Relaxed crystal structures

Ba3Pb2Se2 (R-3m), relaxed in r2SCAN+rVV10:
{"group": "R-3m", "cell": {"a": 4.761, "c": 39.117}, "sites": [["Ba", "3a", 0, 0, 0], ["Ba", "6c", 0, 0, 0.4286], ["Pb", "6c", 0, 0, 0.15], ["Se", "6c", 0, 0, 0.2856]]}

CaTl2Bi2Se2 (R-3m), relaxed in r2SCAN+rVV10:
{"group": "R-3m", "cell": {"a": 4.323, "c": 41.531}, "sites": [["Ca", "3a", 0, 0, 0], ["Tl", "6c", 0, 0, 0.4143], ["Bi", "6c", 0, 0, 0.1463], ["Se", "6c", 0, 0, 0.2939]]}

Ra3Pb2Se2 (R-3m), relaxed in r2SCAN+rVV10:
{"group": "R-3m", "cell": {"a": 4.852, "c": 40.566}, "sites": [["Ra", "3a", 0, 0, 0], ["Ra", "6c", 0, 0, 0.4291], ["Pb", "6c", 0, 0, 0.1511], ["Se", "6c", 0, 0, 0.2854]]}

Li2BaBi2S2 (R-3m), relaxed in r2SCAN+rVV10:
{"group": "R-3m", "cell": {"a": 4.228, "c": 39.086}, "sites": [["Ba", "3a", 0, 0, 0], ["Li", "6c", 0, 0, 0.2659], ["Bi", "6c", 0, 0, 0.1886], ["S", "6c", 0, 0, 0.3841]]}

BaTl2Bi2S2 (R-3m), relaxed in r2SCAN+rVV10:
{"group": "R-3m", "cell": {"a": 4.405, "c": 40.97}, "sites": [["Ba", "3a", 0, 0, 0], ["Tl", "6c", 0, 0, 0.4162], ["Bi", "6c", 0, 0, 0.1464], ["S", "6c", 0, 0, 0.2884]]}

BaTl2Bi2Se2 (R-3m), relaxed in r2SCAN+rVV10:
{"group": "R-3m", "cell": {"a": 4.509, "c": 40.91}, "sites": [["Ba", "3a", 0, 0, 0], ["Tl", "6c", 0, 0, 0.42], ["Bi", "6c", 0, 0, 0.1469], ["Se", "6c", 0, 0, 0.286]]}

RaTl2Bi2Se2 (R-3m), relaxed in r2SCAN+rVV10:
{"group": "R-3m", "cell": {"a": 4.55, "c": 41.068}, "sites": [["Ra", "3a", 0, 0, 0], ["Tl", "6c", 0, 0, 0.4216], ["Bi", "6c", 0, 0, 0.1471], ["Se", "6c", 0, 0, 0.2837]]}
